Relaxed structures: C2/c SrGeO3(100) on P63/mmc YCuO2(10-10)

1 cell of SrGeO3(100) on 2 of YCuO2(10-10), with [010] along [1-210]; the film is strained by +0.8% and −2.6% in the plane and +0.9% along its normal. The learned potential PET-MAD placed the film on the substrate, for up to three pairs of terminations. DFT then relaxed up to 6 Å on each side of the interface, with the rest of the substrate held and the rest of the film rigid, and the same atoms of each slab alone.

The interface (24 Cu, 24 Ge, 120 O, 24 Sr and 24 Y atoms), relaxed in r2SCAN+rVV10:
216
Lattice="7.0377 0 0 0 11.3472 0 0 0 56" pbc="T T F"
O 0.004 1.032 7.357
O 3.523 1.032 7.357
Cu 0.005 2.835 7.391
Cu 3.523 2.835 7.391
O 3.514 4.636 7.361
O 7.033 4.636 7.361
Y 1.762 0.182 8.285
Y 5.281 0.182 8.285
Y 1.755 5.492 8.285
Y 5.274 5.492 8.285
O 3.517 6.703 9.257
O 7.036 6.703 9.257
Cu 0.002 8.51 9.349
Cu 3.521 8.51 9.349
O 0.005 10.316 9.258
O 3.523 10.316 9.258
O 1.761 1.027 10.319
O 5.28 1.027 10.319
Cu 1.76 2.837 10.309
Cu 5.279 2.837 10.309
O 1.759 4.646 10.32
O 5.278 4.646 10.32
Y 3.518 5.713 11.305
Y 7.037 5.713 11.305
Y 0.001 11.309 11.304
Y 3.52 11.309 11.304
O 1.759 6.698 12.324
O 5.278 6.698 12.324
Cu 1.759 8.51 12.324
Cu 5.278 8.51 12.324
O 1.759 10.323 12.324
O 5.278 10.323 12.324
O 0 1.024 13.34
O 3.519 1.024 13.34
Cu 0 2.837 13.34
Cu 3.519 2.837 13.34
O 0 4.649 13.34
O 3.519 4.649 13.34
Y 1.759 0 14.356
Y 5.278 0 14.356
Y 1.759 5.674 14.356
Y 5.278 5.674 14.356
O 0 6.698 15.371
O 3.519 6.698 15.371
Cu 0 8.51 15.371
Cu 3.519 8.51 15.371
O 0 10.323 15.371
O 3.519 10.323 15.371
O 1.759 1.024 16.387
O 5.278 1.024 16.387
Cu 1.759 2.837 16.387
Cu 5.278 2.837 16.387
O 1.759 4.649 16.387
O 5.278 4.649 16.387
Y 0 0 17.403
Y 3.519 0 17.403
Y 0 5.674 17.403
Y 3.519 5.674 17.403
O 1.759 6.698 18.419
O 5.278 6.698 18.419
Cu 1.759 8.51 18.419
Cu 5.278 8.51 18.419
O 1.759 10.323 18.419
O 5.278 10.323 18.419
Cu 0.031 2.813 19.442
Cu 3.492 2.802 19.45
O 3.466 4.609 19.397
O 7.029 4.617 19.412
O 0.048 1.006 19.456
O 3.543 0.997 19.461
Y 5.222 5.599 20.411
Y 1.742 5.676 20.439
Y 5.333 0.007 20.473
Y 1.793 11.302 20.483
O 3.516 6.686 21.411
O 6.95 6.697 21.373
Cu 3.629 8.49 21.506
Cu 7.008 8.526 21.509
O 0.031 10.344 21.548
O 3.606 10.306 21.514
Cu 1.813 2.816 22.347
Cu 5.22 2.825 22.413
O 1.713 4.599 22.421
O 5.154 4.608 22.45
O 1.883 1.028 22.468
O 5.309 1.041 22.524
Y 6.951 5.696 23.326
Cu 2.208 8.619 23.481
Y 3.598 11.277 23.532
Y 0.087 0.156 23.592
Y 3.423 5.706 23.565
O 1.56 6.92 23.865
Cu 4.973 8.546 23.984
O 5.28 6.769 24.239
O 1.803 10.262 24.302
O 5.389 10.273 24.489
O 0.702 1.292 25.516
O 2.873 4.798 25.635
Sr 0.371 8.478 25.602
O 2.661 7.752 26.138
O 3.368 0.574 26.648
Ge 2.413 6.141 26.59
Ge 1.569 0.355 26.676
O 0.601 5.943 26.81
O 1.375 10.06 27.123
Sr 3.943 9.338 27.191
Sr 0.237 3.383 27.285
O 5.143 2.57 27.683
O 5.977 8.052 27.681
Ge 4.462 1.052 28.03
O 0.983 1.169 28.179
Ge 6.695 6.591 28.226
O 3.016 6.078 28.276
O 5.248 10.969 28.573
O 6.068 5.145 28.894
Sr 3.927 4.071 29.315
Sr 0.284 9.828 29.266
O 3.497 1.408 29.528
O 0.73 7.201 29.536
O 3.01 8.782 29.578
Ge 1.731 1.585 29.735
O 1.451 3.288 29.719
Ge 2.527 7.131 29.668
O 1.378 0.336 30.862
O 2.804 6.02 30.947
Sr 0.35 4.923 31.172
Sr 3.866 10.594 31.173
O 4.915 3.797 31.421
O 6.339 9.47 31.422
O 4.922 0.922 32.649
Ge 5.258 2.6 32.589
Ge 5.996 8.272 32.589
O 0.008 2.674 32.74
O 6.331 6.594 32.651
O 4.208 8.347 32.739
Sr 0.366 0.013 33.106
Sr 3.85 5.686 33.107
O 1.706 4.661 33.487
O 2.507 10.329 33.486
Ge 1.031 3.226 34.112
O 4.535 3.224 34.114
Ge 3.186 8.897 34.112
O 6.719 8.897 34.114
O 1.706 1.79 34.736
O 2.512 7.462 34.739
Sr 3.848 0.761 35.115
Sr 0.366 6.435 35.116
O 0.009 3.777 35.486
O 4.208 9.451 35.485
Ge 5.259 3.852 35.637
O 4.922 5.529 35.569
Ge 5.996 9.526 35.636
O 6.332 11.203 35.57
O 4.916 2.658 36.806
O 6.339 8.332 36.806
Sr 0.347 1.526 37.052
Sr 3.869 7.202 37.051
O 2.82 0.401 37.301
O 1.397 6.076 37.3
O 1.403 3.201 38.527
Ge 1.739 4.879 38.467
O 2.812 8.873 38.53
Ge 2.478 10.551 38.468
O 3.527 4.953 38.619
O 0.69 10.626 38.618
Sr 3.885 2.292 38.985
Sr 0.332 7.965 38.986
O 6.026 1.262 39.365
O 5.225 6.941 39.365
O 1.016 5.503 39.992
Ge 4.55 5.505 39.991
O 3.2 11.176 39.992
Ge 6.705 11.176 39.991
O 5.225 4.069 40.615
O 6.031 9.741 40.617
Sr 0.329 3.04 40.993
Sr 3.885 8.714 40.995
O 0.689 0.383 41.363
O 2.813 2.135 41.448
O 3.528 6.056 41.365
O 1.403 7.808 41.448
Ge 2.478 0.458 41.515
Ge 1.74 6.131 41.515
O 1.397 4.937 42.684
O 2.82 10.611 42.685
Sr 3.866 3.805 42.93
Sr 0.35 9.481 42.93
O 6.339 2.68 43.18
O 4.915 8.355 43.178
Ge 5.992 1.482 44.336
Ge 5.304 7.158 44.34
O 4.974 5.472 44.428
O 6.321 11.139 44.372
O 0.042 7.293 44.48
O 4.209 1.511 44.582
Sr 3.887 10.171 44.827
Sr 0.444 4.647 44.944
O 2.567 3.55 45.335
O 1.698 9.299 45.287
O 6.772 2.043 45.845
O 4.629 7.859 45.835
Ge 1.075 7.798 45.884
Ge 3.224 2.116 45.956
O 1.895 6.357 46.214
O 2.576 0.678 46.673
Sr 0.356 10.974 46.677
Sr 3.961 5.457 46.932
O 0.066 8.425 47.234
O 4.268 2.647 47.341
O 6.407 4.388 47.285
Ge 6.112 2.729 47.388
Ge 5.317 8.367 47.436
O 5.014 10.099 47.376
O 6.396 1.4 48.462
O 4.615 7.286 48.509
Sr 4.165 0.469 48.593

The strained slab of C2/c SrGeO3(100) alone (24 Ge, 72 O and 24 Sr atoms), relaxed in r2SCAN+rVV10:
120
Lattice="7.0377 0 0 0 11.3472 0 0 0 38.4" pbc="T T F"
Sr 0.633 8.227 7.667
O 1.097 1.44 7.76
O 2.864 7.305 7.813
Ge 1.791 0.344 8.827
Ge 2.584 5.976 8.887
O 0.743 6.058 8.935
O 1.487 9.958 8.885
O 3.576 0.298 9.03
O 2.875 4.312 8.983
Sr 0.464 3.266 9.365
O 6.064 8.023 9.55
Sr 3.866 9.086 9.589
O 5.417 2.363 10.042
Ge 6.718 6.599 10.296
O 1.113 0.848 10.434
Ge 4.599 0.918 10.37
O 3.238 6.649 10.439
O 6.079 5.165 10.939
O 5.215 10.76 10.969
Sr 3.961 4.06 11.321
Sr 0.368 9.895 11.433
O 0.665 7.247 11.647
O 3.566 1.425 11.774
O 1.456 3.233 11.833
Ge 1.79 1.547 11.931
Ge 2.443 7.239 11.93
O 2.803 8.926 11.885
O 1.42 0.339 13.093
O 2.714 6.034 13.102
Sr 0.36 4.919 13.323
Sr 3.876 10.591 13.323
O 4.926 3.793 13.571
O 6.349 9.466 13.573
Ge 5.268 2.597 14.739
Ge 6.007 8.269 14.739
O 4.933 0.919 14.799
O 6.342 6.591 14.802
O 0.019 2.671 14.89
O 4.219 8.344 14.889
Sr 0.376 0.01 15.256
Sr 3.861 5.683 15.257
O 1.716 4.658 15.637
O 2.518 10.326 15.636
Ge 1.042 3.223 16.262
O 4.545 3.221 16.264
Ge 3.196 8.894 16.262
O 6.73 8.894 16.264
O 1.717 1.787 16.887
O 2.522 7.459 16.889
Sr 3.859 0.758 17.265
Sr 0.377 6.431 17.266
O 0.02 3.774 17.636
O 4.218 9.448 17.635
O 4.933 5.526 17.72
O 6.342 11.2 17.72
Ge 5.269 3.849 17.787
Ge 6.007 9.523 17.786
O 4.927 2.655 18.956
O 6.349 8.329 18.956
Sr 0.357 1.523 19.202
Sr 3.879 7.199 19.201
O 1.407 6.073 19.45
O 2.83 0.398 19.451
Ge 1.749 4.876 20.618
Ge 2.488 10.548 20.618
O 1.414 3.198 20.678
O 2.823 8.87 20.68
O 3.537 4.95 20.769
O 0.7 10.623 20.768
Sr 3.895 2.289 21.135
Sr 0.342 7.962 21.136
O 6.037 1.258 21.515
O 5.235 6.937 21.516
O 1.027 5.5 22.143
Ge 4.56 5.502 22.141
O 3.211 11.173 22.143
Ge 6.715 11.173 22.141
O 5.236 4.066 22.765
O 6.041 9.738 22.767
Sr 0.34 3.037 23.144
Sr 3.895 8.711 23.145
O 0.7 0.38 23.514
O 3.539 6.053 23.515
O 2.824 2.132 23.598
O 1.414 7.805 23.598
Ge 2.488 0.455 23.665
Ge 1.751 6.128 23.665
O 1.408 4.934 24.834
O 2.83 10.608 24.835
Sr 3.876 3.802 25.08
Sr 0.36 9.478 25.08
O 6.349 2.677 25.33
O 4.926 8.352 25.329
Ge 6.003 1.479 26.486
Ge 5.314 7.154 26.49
O 6.331 11.136 26.522
O 4.984 5.469 26.578
O 0.053 7.29 26.63
O 4.22 1.508 26.732
Sr 3.897 10.168 26.977
Sr 0.455 4.644 27.095
O 1.708 9.296 27.437
O 2.577 3.547 27.485
O 6.783 2.04 27.996
Ge 1.085 7.794 28.035
O 4.639 7.856 27.985
Ge 3.235 2.113 28.106
O 1.906 6.354 28.364
O 2.586 0.674 28.823
Sr 0.367 10.971 28.827
Sr 3.971 5.454 29.082
O 6.417 4.385 29.435
O 0.077 8.422 29.385
O 4.279 2.644 29.491
Ge 6.122 2.726 29.538
O 5.025 10.096 29.526
Ge 5.327 8.364 29.586
O 6.407 1.397 30.612
Sr 4.175 0.466 30.743
O 4.625 7.283 30.66
